Relaxed structures: MnCr2O8

One point defect at a time was put into a sheet of MnCr2O8: O vacancy (2-fold site); Mn-on-Cr antisite. The perfect cell has 33 atoms. Its lattice was held, and the atoms relaxed.

A sheet of MnCr2O8, spin-polarized, relaxed in r2SCAN:
33
Lattice="-7.5049 4.3329 0 0 -8.6659 0 0 0 19.4805" pbc="T T F"
O -5.003 -2.889 6.555
O 0 -2.889 6.555
O -2.502 1.444 6.555
Cr -5.003 -2.889 8.112
Cr 0 -2.889 8.112
Cr -2.502 1.444 8.112
O -0.935 -7.475 8.647
O -3.065 -5.739 8.647
O -6.006 -4.118 8.647
O -1.002 -4.118 8.647
O -3.437 -3.142 8.647
O -5.567 -1.406 8.647
O -0.564 -1.406 8.647
O -3.504 0.215 8.647
O -5.939 1.191 8.647
Mn -2.502 -4.333 9.74
Mn -5.003 0 9.74
Mn 0 0 9.74
O -1.566 -5.524 10.834
O -4.001 -4.547 10.834
O -6.941 -2.927 10.834
O -1.938 -2.927 10.834
O -4.068 -1.191 10.834
O -6.502 -0.215 10.834
O -1.499 -0.215 10.834
O -4.439 1.406 10.834
O -6.57 3.142 10.834
Cr 0 -5.777 11.369
Cr -2.502 -1.444 11.369
Cr -5.003 2.889 11.369
O 0 -5.777 12.926
O -2.502 -1.444 12.926
O -5.003 2.889 12.926

A sheet of MnCr2O8, spin-polarized, relaxed in PBEsol:
33
Lattice="-7.5815 4.3772 0 0 -8.7544 0 0 0 19.4805" pbc="T T F"
O -5.054 -2.918 6.56
O 0 -2.918 6.56
O -2.527 1.459 6.56
Cr -5.054 -2.918 8.125
Cr 0 -2.918 8.125
Cr -2.527 1.459 8.125
O -0.969 -7.601 8.658
O -3.042 -5.793 8.658
O -6.098 -4.115 8.658
O -1.044 -4.115 8.658
O -3.496 -3.224 8.658
O -5.569 -1.416 8.658
O -0.515 -1.416 8.658
O -3.571 0.262 8.658
O -6.023 1.154 8.658
Mn -2.527 -4.377 9.74
Mn -5.054 0 9.74
Mn 0 0 9.74
O -1.559 -5.531 10.823
O -4.011 -4.639 10.823
O -7.067 -2.962 10.823
O -2.012 -2.962 10.823
O -4.086 -1.154 10.823
O -6.538 -0.262 10.823
O -1.483 -0.262 10.823
O -4.54 1.416 10.823
O -6.613 3.224 10.823
Cr 0 -5.836 11.355
Cr -2.527 -1.459 11.355
Cr -5.054 2.918 11.355
O 0 -5.836 12.92
O -2.527 -1.459 12.92
O -5.054 2.918 12.92

A neutral Mn-on-Cr antisite in a sheet of MnCr2O8, 33-atom cell, spin-polarized, relaxed in r2SCAN:
33
Lattice="-7.5049 4.3329 0 0 -8.6659 0 0 0 19.4805" pbc="T T F"
O -5.003 -2.889 6.545
O 0 -2.889 6.542
O -2.502 1.444 6.556
Mn -5.003 -2.889 8.097
Cr 0 -2.889 8.1
Cr -2.502 1.444 8.113
O -0.931 -7.469 8.644
O -3.073 -5.737 8.644
O -1.029 -4.098 8.63
O -0.533 -1.393 8.63
O -3.501 0.208 8.644
O -5.943 1.158 8.63
O -5.941 -4.13 8.667
O -3.46 -3.08 8.667
O -5.609 -1.456 8.667
Mn -7.501 -4.323 9.747
Mn -2.512 -4.335 9.747
Mn -4.996 -0.008 9.747
O -1.564 -5.523 10.838
O -4.01 -4.539 10.83
O -6.929 -2.924 10.83
O -1.933 -2.924 10.833
O -4.071 -1.204 10.83
O -6.507 -0.212 10.833
O -1.499 -0.217 10.838
O -4.441 1.407 10.838
O -6.569 3.136 10.833
Cr -7.504 -1.444 11.373
Cr -2.502 -1.445 11.373
Cr -5.004 2.889 11.373
O -5.004 -5.773 12.93
O -7.501 -1.446 12.93
O -2.505 -1.447 12.93

A neutral Mn-on-Cr antisite in a sheet of MnCr2O8, 33-atom cell, spin-polarized, relaxed in PBEsol:
33
Lattice="-7.5815 4.3772 0 0 -8.7544 0 0 0 19.4805" pbc="T T F"
O 0 -2.918 6.547
O -5.054 -2.918 6.554
O -2.527 1.459 6.561
Mn -5.054 -2.918 8.112
Cr 0 -2.918 8.113
Cr -2.527 1.459 8.126
O -1.073 -4.091 8.641
O -0.479 -1.402 8.641
O -6.029 1.116 8.641
O -0.963 -7.595 8.655
O -3.049 -5.791 8.655
O -6.023 -4.133 8.68
O -3.518 -3.15 8.68
O -5.622 -1.472 8.68
O -3.569 0.255 8.655
Mn -7.58 -4.367 9.749
Mn -2.537 -4.381 9.749
Mn -5.047 -0.007 9.749
O -1.556 -5.531 10.826
O -4.024 -4.627 10.812
O -7.049 -2.956 10.812
O -2.007 -2.961 10.827
O -4.09 -1.172 10.812
O -6.542 -0.258 10.827
O -1.485 -0.265 10.826
O -4.541 1.418 10.826
O -6.615 3.218 10.827
Cr -5.055 -5.834 11.359
Cr -7.579 -1.459 11.359
Cr -2.528 -1.461 11.359
O -5.049 -5.829 12.924
O -7.578 -1.467 12.924
O -2.536 -1.458 12.924
